Relaxed structures from a DFT study of Al on N's site in AlN (P63mc)

They can include metastable forms and reference structures, such as a clean host or a free molecule. Learned potentials proposed many of the starting structures, and made any amorphous part.

A periodic cell (Al151N149, charge +1, net moment 3 μB), relaxed in r2SCAN:
300
Lattice="15.5355 0 0 -7.7677 13.4541 0 0 0 14.9367" pbc="T T T"
Al -0.006 1.791 0.003
Al 9.324 1.791 0.003
Al 12.427 1.794 0.002
Al -1.56 4.483 0.003
Al 10.878 4.483 0.003
Al -3.108 7.177 0.001
Al -4.659 9.868 0.001
Al -1.558 9.868 0.001
Al -6.214 12.557 0.001
Al -3.108 12.554 0.001
Al -0.003 12.557 0.001
Al 3.105 12.562 0.003
Al 6.213 12.562 0.003
Al 4.659 6.279 1.643
N 4.659 4.403 1.765
N 3.034 7.217 1.765
N 6.284 7.217 1.765
N -0.001 1.796 1.903
N 3.102 1.786 1.897
N 6.216 1.786 1.897
N 9.32 1.796 1.903
N 12.427 1.794 1.901
N -1.554 4.484 1.903
N 1.561 4.49 1.899
N 7.757 4.49 1.899
N 10.872 4.484 1.903
N -3.108 7.178 1.898
N -0.01 7.177 1.897
N 9.329 7.177 1.897
N -4.66 9.868 1.901
N -1.557 9.868 1.901
N 1.547 9.874 1.897
N 4.659 9.856 1.899
N 7.772 9.874 1.897
N -6.214 12.556 1.898
N -3.108 12.555 1.901
N -0.003 12.556 1.898
N 3.107 12.557 1.903
N 6.212 12.557 1.903
Al 1.548 0.892 2.487
Al 4.659 0.892 2.487
Al 7.77 0.892 2.487
Al 10.875 0.898 2.491
Al 13.979 0.898 2.491
Al 0.001 3.589 2.493
Al 3.11 3.58 2.48
Al 6.209 3.58 2.48
Al 9.318 3.589 2.493
Al 12.427 3.586 2.491
Al -1.561 6.278 2.487
Al 1.547 6.286 2.48
Al 7.771 6.286 2.48
Al 10.88 6.278 2.487
Al -3.108 8.97 2.489
Al -0.006 8.972 2.487
Al 3.097 8.97 2.48
Al 6.222 8.97 2.48
Al 9.324 8.972 2.487
Al -4.662 11.66 2.489
Al -1.555 11.66 2.489
Al 1.55 11.666 2.487
Al 4.659 11.658 2.493
Al 7.768 11.666 2.487
Al 4.659 6.279 4.025
N 1.536 0.88 4.387
N 4.659 0.885 4.395
N 7.782 0.88 4.387
N 10.876 0.899 4.39
N 13.978 0.899 4.39
N 3.076 3.517 4.392
N 6.242 3.517 4.392
N 0.002 3.59 4.395
N 9.317 3.59 4.395
N 12.427 3.585 4.39
N -1.578 6.274 4.387
N 1.476 6.289 4.392
N 7.843 6.289 4.392
N 10.896 6.274 4.387
N -3.108 8.97 4.39
N -0.012 8.976 4.395
N 3.059 9.031 4.392
N 6.26 9.031 4.392
N 9.331 8.976 4.395
N -4.662 11.66 4.39
N -1.555 11.66 4.39
N 1.545 11.683 4.387
N 4.659 11.657 4.395
N 7.773 11.683 4.387
Al 3.08 1.736 4.986
Al 6.238 1.736 4.986
Al -0.006 1.793 4.978
Al 9.324 1.793 4.978
Al 12.427 1.794 4.98
Al -1.558 4.482 4.978
Al 1.554 4.486 4.991
Al 7.764 4.486 4.991
Al 10.877 4.482 4.978
Al -3.108 7.178 4.982
Al -0.064 7.183 4.986
Al 9.383 7.183 4.986
Al -4.652 9.872 4.982
Al -1.565 9.872 4.982
Al 1.514 9.918 4.986
Al 4.659 9.864 4.991
Al 7.804 9.918 4.986
Al -3.108 12.546 4.982
Al -6.213 12.556 4.982
Al -0.004 12.556 4.982
Al 3.107 12.562 4.978
Al 6.212 12.562 4.978
Al 4.659 4.184 5.127
Al 2.845 7.326 5.127
Al 6.473 7.326 5.127
N -0.001 1.793 6.879
N 3.102 1.785 6.888
N 6.216 1.785 6.888
N 9.32 1.793 6.879
N 12.427 1.794 6.88
N -1.556 4.486 6.879
N 1.556 4.487 6.896
N 7.763 4.487 6.896
N 10.875 4.486 6.879
N -3.108 7.178 6.881
N -0.011 7.177 6.888
N 9.329 7.177 6.888
N -4.659 9.868 6.881
N -1.558 9.868 6.881
N 1.547 9.874 6.888
N 4.659 9.862 6.896
N 7.772 9.874 6.888
N -6.213 12.556 6.881
N -3.108 12.554 6.881
N -0.004 12.556 6.881
N 3.104 12.558 6.879
N 6.214 12.558 6.879
N 4.659 4.434 6.968
N 3.062 7.201 6.968
N 6.257 7.201 6.968
Al 4.659 6.279 7.447
Al 1.545 0.89 7.475
Al 4.659 0.888 7.476
Al 7.774 0.89 7.475
Al 10.875 0.898 7.469
Al 13.979 0.898 7.469
Al -0.009 3.583 7.468
Al 3.081 3.565 7.521
Al 6.238 3.565 7.521
Al 9.328 3.583 7.468
Al 12.427 3.586 7.469
Al -1.564 6.276 7.475
Al 1.52 6.269 7.521
Al 7.799 6.269 7.521
Al 10.883 6.276 7.475
Al -3.108 8.971 7.473
Al -0.009 8.974 7.476
Al 3.098 9.003 7.521
Al 6.22 9.003 7.521
Al 9.328 8.974 7.476
Al -4.661 11.66 7.473
Al -1.556 11.66 7.473
Al 1.55 11.67 7.475
Al 4.659 11.67 7.468
Al 7.769 11.67 7.475
N 1.548 0.895 9.371
N 4.659 0.893 9.371
N 7.77 0.895 9.371
N 10.875 0.898 9.368
N 13.98 0.898 9.368
N -0.008 3.584 9.367
N 3.099 3.581 9.407
N 6.22 3.581 9.407
N 9.326 3.584 9.367
N 12.427 3.587 9.368
N -1.559 6.277 9.371
N 1.543 6.276 9.407
N 4.659 6.279 9.371
N 7.776 6.276 9.407
N 10.877 6.277 9.371
N -3.108 8.969 9.371
N -0.005 8.972 9.371
N 3.104 8.979 9.407
N 6.215 8.979 9.407
N 9.324 8.972 9.371
N -4.662 11.66 9.371
N -1.555 11.66 9.371
N 1.552 11.665 9.371
N 4.659 11.668 9.367
N 7.766 11.665 9.371
Al -0.005 1.792 9.96
Al 3.104 1.778 9.966
Al 6.215 1.778 9.966
Al 9.324 1.792 9.96
Al 12.427 1.794 9.959
Al -1.559 4.483 9.96
Al 1.536 4.475 9.969
Al 4.659 4.487 9.969
Al 7.783 4.475 9.969
Al 10.877 4.483 9.96
Al -3.108 7.177 9.962
Al -0.017 7.182 9.966
Al 3.108 7.175 9.969
Al 6.211 7.175 9.969
Al 9.335 7.182 9.966
Al -4.658 9.869 9.962
Al -1.559 9.869 9.962
Al 1.539 9.877 9.966
Al 4.659 9.886 9.969
Al 7.78 9.877 9.966
Al -6.215 12.557 9.962
Al -3.108 12.553 9.962
Al -0.002 12.557 9.962
Al 3.106 12.562 9.96
Al 6.213 12.562 9.96
N -0.003 1.792 11.859
N 3.105 1.779 11.856
N 6.213 1.779 11.856
N 9.321 1.792 11.859
N 12.427 1.794 11.859
N -1.557 4.485 11.859
N 1.538 4.477 11.855
N 4.659 4.49 11.891
N 7.781 4.477 11.855
N 10.876 4.485 11.859
N -3.108 7.178 11.859
N -0.015 7.183 11.856
N 3.11 7.173 11.891
N 6.209 7.173 11.891
N 9.333 7.183 11.856
N -4.659 9.868 11.86
N -1.558 9.868 11.86
N 1.539 9.875 11.856
N 4.659 9.883 11.855
N 7.779 9.875 11.856
N -6.214 12.556 11.859
N -3.108 12.554 11.86
N -0.003 12.556 11.859
N 3.105 12.56 11.859
N 6.214 12.56 11.859
Al 1.547 0.892 12.449
Al 4.659 0.889 12.449
Al 7.771 0.892 12.449
Al 3.084 3.57 12.418
Al 6.235 3.57 12.418
Al -1.562 6.277 12.449
Al 1.525 6.269 12.418
Al 7.793 6.269 12.418
Al 10.881 6.277 12.449
Al -3.108 8.97 12.449
Al -0.009 8.974 12.449
Al 3.101 8.998 12.418
Al 6.218 8.998 12.418
Al 9.327 8.974 12.449
Al -4.661 11.66 12.449
Al -1.556 11.66 12.449
Al 1.55 11.667 12.449
Al 7.769 11.667 12.449
Al 10.875 0.898 12.45
Al 13.979 0.898 12.45
Al -0.012 3.582 12.452
Al 9.331 3.582 12.452
Al 12.427 3.586 12.45
Al 4.659 6.279 12.47
Al 4.659 11.673 12.452
N 1.545 0.891 14.347
N 4.659 0.895 14.348
N 7.774 0.891 14.347
N 10.875 0.898 14.349
N 13.979 0.898 14.349
N 3.071 3.559 14.307
N 6.247 3.559 14.307
N 12.427 3.586 14.349
N -1.564 6.275 14.347
N 1.51 6.263 14.307
N 7.808 6.263 14.307
N 10.882 6.275 14.347
N -3.108 8.97 14.348
N -0.003 8.97 14.348
N 3.098 9.014 14.307
N 6.22 9.014 14.307
N 9.321 8.97 14.348
N -4.662 11.66 14.348
N -1.555 11.66 14.348
N 1.551 11.67 14.347
N 7.768 11.67 14.347
N -0.009 3.584 14.351
N 9.327 3.584 14.351
N 4.659 11.669 14.351
N 4.659 6.279 14.472
Al 4.659 4.355 14.818
Al 2.993 7.241 14.818
Al 6.325 7.241 14.818
Al 3.095 1.774 14.934
Al 6.223 1.774 14.934
Al 1.541 4.478 14.928
Al 7.778 4.478 14.928
Al -0.024 7.177 14.934
Al 9.343 7.177 14.934
Al 1.54 9.886 14.934
Al 4.659 9.88 14.928
Al 7.778 9.886 14.934

A periodic cell (Al151N149, net moment 2 μB), relaxed in r2SCAN:
300
Lattice="15.5355 0 0 -7.7677 13.4541 0 0 0 14.9367" pbc="T T T"
Al -0.002 1.793 0.005
Al 9.322 1.793 0.005
Al 12.428 1.794 0.004
Al -1.556 4.484 0.005
Al 10.876 4.484 0.005
Al -3.108 7.176 0.002
Al -4.661 9.867 0.003
Al -1.555 9.867 0.003
Al -6.214 12.557 0.002
Al -3.108 12.557 0.003
Al -0.001 12.557 0.002
Al 3.107 12.559 0.005
Al 6.213 12.559 0.005
N 4.66 4.382 1.722
N 3.019 7.226 1.724
N 6.301 7.226 1.723
N -0.001 1.796 1.905
N 3.102 1.787 1.897
N 6.218 1.787 1.897
N 9.321 1.796 1.905
N 12.428 1.794 1.902
N -1.552 4.483 1.905
N 1.565 4.492 1.897
N 7.755 4.492 1.897
N 10.872 4.483 1.905
Al 4.661 6.277 1.91
N -3.108 7.177 1.899
N -0.008 7.175 1.897
N 9.329 7.175 1.897
N -4.66 9.867 1.902
N -1.556 9.867 1.902
N 1.549 9.873 1.897
N 4.66 9.852 1.897
N 7.771 9.874 1.897
N -6.214 12.556 1.899
N -3.108 12.555 1.902
N -0.002 12.556 1.899
N 3.109 12.557 1.905
N 6.211 12.557 1.905
Al 1.551 0.895 2.485
Al 4.66 0.897 2.484
Al 7.769 0.895 2.485
Al 10.875 0.898 2.491
Al 13.98 0.898 2.491
Al 0.009 3.594 2.492
Al 3.128 3.593 2.475
Al 6.192 3.593 2.475
Al 9.311 3.594 2.492
Al 12.428 3.586 2.491
Al -1.556 6.278 2.485
Al 1.569 6.294 2.475
Al 7.751 6.294 2.475
Al 10.877 6.278 2.485
Al 3.101 8.948 2.475
Al 6.219 8.948 2.475
Al -3.108 8.969 2.488
Al -0.001 8.969 2.484
Al 9.321 8.969 2.484
Al 4.66 11.649 2.492
Al -4.662 11.66 2.488
Al -1.554 11.66 2.488
Al 1.552 11.662 2.485
Al 7.768 11.662 2.485
Al 4.66 6.279 4.197
N 1.536 0.879 4.386
N 4.66 0.882 4.394
N 7.784 0.879 4.386
N 10.877 0.899 4.391
N 13.978 0.899 4.391
N 3.082 3.514 4.394
N 6.238 3.514 4.394
N 0.006 3.592 4.396
N 9.314 3.592 4.396
N 12.428 3.584 4.391
N -1.578 6.273 4.386
N 1.477 6.294 4.395
N 7.843 6.294 4.395
N 10.898 6.273 4.386
N -3.108 8.97 4.391
N -0.013 8.977 4.394
N 3.055 9.027 4.394
N 6.265 9.027 4.394
N 9.333 8.977 4.394
N -4.661 11.66 4.391
N -1.554 11.66 4.391
N 1.545 11.684 4.386
N 4.66 11.652 4.396
N 7.775 11.684 4.386
Al 3.081 1.737 4.983
Al 6.239 1.737 4.983
Al -0.004 1.795 4.976
Al 9.323 1.795 4.976
Al 12.428 1.794 4.979
Al -1.555 4.482 4.976
Al 1.566 4.493 4.989
Al 7.753 4.493 4.989
Al 10.875 4.482 4.976
Al -3.108 7.177 4.981
Al -0.062 7.182 4.983
Al 9.383 7.182 4.983
Al -4.652 9.872 4.981
Al -1.563 9.872 4.981
Al 1.517 9.917 4.983
Al 4.66 9.851 4.989
Al 7.803 9.917 4.983
Al -3.108 12.547 4.981
Al -6.213 12.556 4.981
Al -0.002 12.556 4.981
Al 3.109 12.559 4.976
Al 6.211 12.559 4.976
Al 4.66 4.172 5.165
Al 2.837 7.332 5.168
Al 6.483 7.332 5.167
N -0.002 1.791 6.878
N 3.098 1.776 6.887
N 6.221 1.776 6.887
N 9.322 1.791 6.878
N 12.428 1.794 6.88
N -1.557 4.485 6.878
N 1.555 4.486 6.898
N 7.765 4.486 6.898
N 10.877 4.485 6.878
N -3.108 7.179 6.88
N -0.02 7.178 6.887
N 9.34 7.178 6.887
N -4.657 9.869 6.881
N -1.558 9.869 6.881
N 1.541 9.882 6.887
N 4.66 9.864 6.898
N 7.778 9.882 6.887
N -6.212 12.556 6.88
N -3.108 12.553 6.881
N -0.004 12.556 6.88
N 3.105 12.559 6.878
N 6.215 12.559 6.878
N 4.66 4.388 7.011
N 3.022 7.224 7.013
N 6.298 7.224 7.012
Al 4.66 6.279 7.351
Al 1.544 0.888 7.475
Al 4.66 0.889 7.474
Al 7.776 0.888 7.475
Al 10.876 0.898 7.469
Al 13.98 0.898 7.469
Al -0.009 3.583 7.467
Al 3.074 3.554 7.53
Al 6.246 3.554 7.53
Al 9.328 3.583 7.467
Al 12.428 3.586 7.469
Al -1.566 6.276 7.475
Al 1.507 6.268 7.531
Al 7.813 6.268 7.53
Al 10.886 6.276 7.475
Al -3.108 8.971 7.473
Al -0.008 8.974 7.475
Al 3.093 9.015 7.531
Al 6.227 9.015 7.531
Al 9.328 8.974 7.474
Al -4.66 11.66 7.473
Al -1.555 11.66 7.473
Al 1.549 11.672 7.475
Al 4.66 11.669 7.467
Al 7.771 11.672 7.475
N 4.66 6.279 9.328
N 1.547 0.893 9.371
N 4.66 0.892 9.37
N 7.773 0.893 9.371
N 10.876 0.898 9.369
N 13.98 0.898 9.369
N -0.012 3.581 9.365
N 3.088 3.573 9.41
N 6.232 3.573 9.41
N 9.332 3.581 9.365
N 12.428 3.586 9.369
N -1.561 6.276 9.371
N 1.531 6.27 9.41
N 7.789 6.27 9.41
N 10.881 6.276 9.371
N -3.108 8.969 9.372
N -0.005 8.972 9.371
N 3.103 8.993 9.411
N 6.217 8.993 9.41
N 9.325 8.972 9.371
N -4.662 11.66 9.372
N -1.554 11.66 9.372
N 1.552 11.667 9.371
N 4.66 11.673 9.365
N 7.768 11.667 9.371
Al 4.66 4.492 9.935
Al 3.113 7.172 9.935
Al 6.207 7.172 9.935
Al -0.005 1.791 9.962
Al 3.103 1.776 9.968
Al 6.217 1.776 9.968
Al 9.325 1.791 9.962
Al 12.428 1.794 9.96
Al -1.558 4.482 9.962
Al 1.533 4.473 9.971
Al 7.787 4.473 9.97
Al 10.878 4.482 9.962
Al -3.108 7.176 9.964
Al -0.018 7.182 9.969
Al 9.338 7.182 9.968
Al -4.658 9.868 9.963
Al -1.557 9.868 9.963
Al 1.539 9.878 9.969
Al 4.66 9.89 9.971
Al 7.781 9.878 9.968
Al -6.214 12.557 9.964
Al -3.108 12.554 9.963
Al -0.001 12.557 9.964
Al 3.106 12.562 9.962
Al 6.214 12.562 9.962
N -0.003 1.792 11.86
N 3.106 1.775 11.856
N 6.214 1.775 11.856
N 9.322 1.792 11.86
N 12.428 1.794 11.86
N -1.557 4.484 11.861
N 1.535 4.475 11.85
N 4.66 4.484 11.853
N 7.784 4.475 11.85
N 10.877 4.484 11.861
N -3.108 7.177 11.861
N -0.017 7.184 11.856
N 3.106 7.176 11.853
N 6.214 7.176 11.853
N 9.337 7.184 11.856
N -4.658 9.868 11.861
N -1.558 9.868 11.861
N 1.537 9.876 11.856
N 4.66 9.886 11.851
N 7.783 9.876 11.856
N -6.214 12.556 11.861
N -3.108 12.553 11.86
N -0.002 12.556 11.861
N 3.105 12.56 11.861
N 6.214 12.56 11.861
Al 3.091 3.575 12.408
Al 6.229 3.575 12.408
Al 1.534 6.271 12.409
Al 4.66 6.279 12.432
Al 7.786 6.271 12.408
Al 3.103 8.989 12.409
Al 6.217 8.989 12.408
Al 1.55 0.893 12.453
Al 4.66 0.89 12.452
Al 7.77 0.893 12.453
Al 10.875 0.897 12.453
Al 13.98 0.897 12.453
Al -0.009 3.583 12.455
Al 9.329 3.583 12.455
Al 12.428 3.587 12.453
Al -1.559 6.278 12.453
Al 10.879 6.278 12.453
Al -3.108 8.97 12.452
Al -0.007 8.973 12.452
Al 9.326 8.973 12.452
Al -4.661 11.66 12.452
Al -1.555 11.66 12.452
Al 1.551 11.665 12.453
Al 4.66 11.669 12.455
Al 7.769 11.665 12.453
N 1.548 0.893 14.35
N 4.66 0.896 14.349
N 7.772 0.893 14.35
N 3.076 3.565 14.292
N 6.244 3.565 14.292
N -1.56 6.276 14.35
N 1.519 6.263 14.292
N 7.802 6.263 14.292
N 10.88 6.276 14.35
N -3.108 8.97 14.35
N -0.002 8.97 14.349
N 3.103 9.007 14.292
N 6.217 9.007 14.292
N 9.322 8.97 14.349
N -4.661 11.66 14.35
N -1.555 11.66 14.35
N 1.552 11.667 14.35
N 7.768 11.667 14.35
N 10.875 0.898 14.351
N 13.98 0.898 14.351
N -0.007 3.584 14.352
N 9.327 3.584 14.352
N 12.428 3.587 14.351
N 4.66 6.278 14.368
N 4.66 11.668 14.353
Al 4.66 4.406 14.809
Al 3.039 7.214 14.81
Al 6.281 7.214 14.81
Al 3.101 1.789 14.933
Al 6.219 1.789 14.933
Al 1.552 4.484 14.922
Al 7.768 4.484 14.922
Al -0.007 7.173 14.933
Al 9.327 7.173 14.933
Al 1.552 9.873 14.933
Al 4.66 9.867 14.922
Al 7.768 9.873 14.933

A periodic cell (Al151N149, charge -1, net moment 1 μB), relaxed in r2SCAN:
300
Lattice="15.5355 0 0 -7.7677 13.4541 0 0 0 14.9367" pbc="T T T"
Al 0 1.795 0.008
Al 9.32 1.796 0.007
Al 12.427 1.795 0.007
Al -1.553 4.484 0.008
Al 10.873 4.485 0.007
Al -3.106 7.175 0.004
Al 0.002 7.172 -0.001
Al -4.661 9.865 0.003
Al -1.552 9.865 0.004
Al -6.214 12.557 0.001
Al -3.107 12.557 0.003
Al 0 12.557 0.003
Al 3.108 12.559 0.008
Al 6.214 12.559 0.007
N 4.66 4.381 1.715
N 3.047 7.213 1.747
N 6.303 7.231 1.716
N -0.001 1.797 1.906
N 3.103 1.782 1.889
N 6.216 1.786 1.894
N 9.319 1.799 1.906
N 12.427 1.796 1.904
N -1.552 4.484 1.906
N 1.566 4.492 1.897
N 7.75 4.495 1.897
N 10.87 4.485 1.906
N -3.106 7.176 1.9
N -0.001 7.174 1.897
N 9.328 7.177 1.896
N -4.657 9.867 1.901
N -1.553 9.866 1.902
N 1.553 9.87 1.895
N 4.661 9.857 1.895
N 7.775 9.877 1.888
N -6.211 12.556 1.895
N -3.106 12.552 1.901
N -0.001 12.556 1.898
N 3.109 12.559 1.906
N 6.212 12.559 1.906
Al 4.687 6.266 2.024
Al 1.554 0.895 2.487
Al 4.659 0.896 2.486
Al 7.765 0.896 2.488
Al 10.873 0.9 2.494
Al 13.981 0.9 2.495
Al 0.013 3.596 2.498
Al 3.13 3.591 2.488
Al 6.183 3.596 2.489
Al 9.303 3.599 2.496
Al 12.426 3.59 2.494
Al -1.551 6.28 2.488
Al 1.583 6.293 2.49
Al 7.742 6.301 2.486
Al 10.873 6.281 2.488
Al 3.11 8.944 2.489
Al -3.106 8.968 2.489
Al 0.005 8.968 2.487
Al 6.221 8.952 2.485
Al 9.319 8.971 2.485
Al 4.66 11.649 2.497
Al -4.661 11.66 2.489
Al -1.552 11.659 2.489
Al 1.554 11.66 2.487
Al 7.77 11.663 2.487
Al 4.674 6.251 4.299
N 1.525 0.861 4.385
N 4.659 0.866 4.396
N 7.783 0.874 4.386
N 10.872 0.906 4.393
N 13.975 0.904 4.393
N 3.03 3.434 4.387
N 6.234 3.488 4.398
N 0.002 3.596 4.399
N 9.303 3.6 4.398
N 12.422 3.589 4.393
N -1.579 6.277 4.387
N 1.475 6.305 4.399
N 7.836 6.315 4.398
N 10.896 6.279 4.387
N -3.105 8.969 4.391
N -0.017 8.98 4.396
N 9.343 8.985 4.395
N 3.037 9.058 4.394
N 6.305 9.12 4.383
N -4.658 11.657 4.392
N -1.553 11.656 4.392
N 1.541 11.692 4.386
N 4.656 11.663 4.398
N 7.784 11.705 4.385
Al 3.069 1.704 4.99
Al 6.235 1.732 4.987
Al -0.001 1.797 4.975
Al 9.315 1.802 4.975
Al 12.424 1.798 4.979
Al -1.555 4.485 4.977
Al 1.585 4.496 4.984
Al 7.722 4.508 4.984
Al 10.865 4.487 4.976
Al -3.109 7.177 4.982
Al -0.057 7.183 4.985
Al 9.372 7.187 4.984
Al 4.664 9.844 4.981
Al -4.647 9.87 4.983
Al -1.562 9.87 4.984
Al 1.512 9.925 4.987
Al 7.825 9.946 4.989
Al -3.105 12.54 4.984
Al -6.211 12.555 4.985
Al -0.003 12.558 4.982
Al 3.106 12.563 4.976
Al 6.212 12.561 4.975
Al 4.599 4.164 5.127
Al 6.433 7.403 5.12
Al 2.874 7.341 5.16
N -0.002 1.791 6.88
N 3.093 1.758 6.894
N 6.223 1.762 6.891
N 9.319 1.793 6.879
N 12.426 1.796 6.881
N -1.56 4.486 6.88
N 1.554 4.483 6.897
N 7.76 4.487 6.895
N 10.875 4.487 6.879
N -3.108 7.179 6.882
N -0.028 7.179 6.89
N 9.348 7.182 6.888
N -4.653 9.869 6.884
N -1.558 9.868 6.884
N 1.536 9.891 6.891
N 4.66 9.87 6.896
N 7.788 9.894 6.893
N -3.106 12.547 6.885
N -6.21 12.553 6.886
N -0.004 12.554 6.883
N 3.103 12.564 6.88
N 6.216 12.563 6.879
N 4.654 4.352 7.012
N 3.001 7.24 7.02
N 6.314 7.243 7
Al 4.658 6.273 7.248
Al 1.541 0.884 7.48
Al 4.66 0.885 7.477
Al 7.775 0.887 7.476
Al 10.873 0.901 7.468
Al 13.978 0.9 7.468
Al 3.074 3.545 7.526
Al 6.237 3.549 7.516
Al -0.007 3.585 7.463
Al 9.321 3.588 7.461
Al 12.425 3.588 7.468
Al -1.567 6.276 7.476
Al 1.507 6.269 7.522
Al 7.806 6.277 7.51
Al 10.885 6.277 7.474
Al -3.106 8.969 7.475
Al -0.005 8.972 7.476
Al 3.092 9.019 7.526
Al 6.23 9.017 7.523
Al 9.328 8.974 7.475
Al -4.66 11.658 7.476
Al -1.554 11.658 7.475
Al 1.549 11.674 7.478
Al 4.66 11.67 7.463
Al 7.771 11.676 7.479
N 4.661 6.277 9.296
N 1.544 0.89 9.376
N 4.66 0.888 9.374
N 7.775 0.89 9.374
N 10.875 0.9 9.37
N 13.978 0.9 9.369
N -0.015 3.581 9.365
N 3.08 3.567 9.409
N 6.237 3.568 9.403
N 9.333 3.581 9.362
N 12.427 3.587 9.37
N -1.562 6.276 9.374
N 1.526 6.267 9.405
N 7.793 6.269 9.398
N 10.882 6.276 9.372
N -3.106 8.969 9.374
N -0.004 8.972 9.374
N 3.103 9 9.407
N 6.217 9 9.406
N 9.327 8.973 9.372
N -4.661 11.66 9.375
N -1.553 11.659 9.375
N 1.552 11.669 9.375
N 4.66 11.677 9.365
N 7.768 11.671 9.376
Al 4.66 4.496 9.904
Al 3.119 7.168 9.907
Al 6.202 7.169 9.905
Al -0.006 1.793 9.962
Al 3.103 1.776 9.967
Al 6.217 1.778 9.965
Al 9.324 1.794 9.961
Al 12.427 1.795 9.96
Al -1.558 4.483 9.961
Al 1.533 4.474 9.967
Al 7.785 4.475 9.96
Al 10.876 4.483 9.96
Al -3.108 7.175 9.966
Al -0.014 7.18 9.968
Al 9.334 7.18 9.963
Al -4.658 9.867 9.964
Al -1.555 9.867 9.965
Al 1.542 9.877 9.969
Al 4.66 9.89 9.967
Al 7.78 9.878 9.965
Al -6.215 12.557 9.967
Al -3.107 12.553 9.965
Al 0 12.557 9.967
Al 3.107 12.563 9.962
Al 6.212 12.564 9.962
N 1.535 4.476 11.849
N 4.66 4.482 11.83
N 7.785 4.476 11.843
N 3.106 7.176 11.832
N 6.216 7.177 11.831
N 4.659 9.887 11.848
N -0.003 1.793 11.861
N 3.106 1.774 11.855
N 6.215 1.774 11.853
N 9.323 1.793 11.861
N 12.427 1.795 11.862
N -1.557 4.484 11.862
N 10.877 4.484 11.86
N -3.107 7.176 11.863
N -0.015 7.183 11.857
N 9.338 7.184 11.852
N -4.656 9.868 11.861
N -1.556 9.867 11.862
N 1.539 9.876 11.858
N 7.784 9.877 11.854
N -6.213 12.556 11.863
N -3.107 12.551 11.862
N -0.001 12.556 11.864
N 3.106 12.561 11.861
N 6.214 12.561 11.861
Al 4.661 0.891 12.45
Al 3.095 3.578 12.401
Al 6.226 3.579 12.399
Al 1.543 6.274 12.408
Al 4.661 6.278 12.407
Al 7.781 6.273 12.4
Al 3.106 8.981 12.407
Al 6.216 8.984 12.401
Al 9.326 8.971 12.449
Al 1.55 0.895 12.453
Al 7.77 0.895 12.453
Al 10.874 0.899 12.454
Al 13.981 0.898 12.454
Al -0.006 3.585 12.456
Al 9.325 3.586 12.454
Al 12.427 3.588 12.454
Al -1.556 6.278 12.454
Al 10.877 6.278 12.453
Al -3.107 8.969 12.453
Al -0.004 8.971 12.453
Al -4.66 11.659 12.452
Al -1.554 11.659 12.453
Al 1.553 11.663 12.454
Al 4.66 11.668 12.456
Al 7.768 11.664 12.452
N 1.548 0.894 14.348
N 4.661 0.894 14.345
N 7.772 0.893 14.349
N 3.079 3.568 14.284
N 6.243 3.568 14.283
N 1.53 6.267 14.295
N 4.664 6.277 14.327
N 7.799 6.264 14.284
N 10.88 6.277 14.349
N 0 8.969 14.348
N 3.106 8.997 14.294
N 6.217 9.005 14.285
N 9.323 8.97 14.344
N -4.66 11.659 14.349
N 7.768 11.667 14.347
N 10.875 0.899 14.353
N 13.98 0.899 14.353
N -0.005 3.586 14.353
N 9.325 3.586 14.352
N 12.428 3.588 14.353
N -1.556 6.277 14.351
N -3.106 8.97 14.35
N -1.553 11.659 14.35
N 1.554 11.665 14.35
N 4.66 11.667 14.352
Al 4.661 4.422 14.81
Al 3.065 7.201 14.829
Al 6.268 7.207 14.81
Al 3.104 1.793 14.931
Al 6.217 1.795 14.933
Al 1.559 4.486 14.925
Al 7.762 4.488 14.923
Al 9.321 7.173 14.933
Al 1.558 9.868 14.934
Al 4.662 9.863 14.923
Al 7.767 9.87 14.93
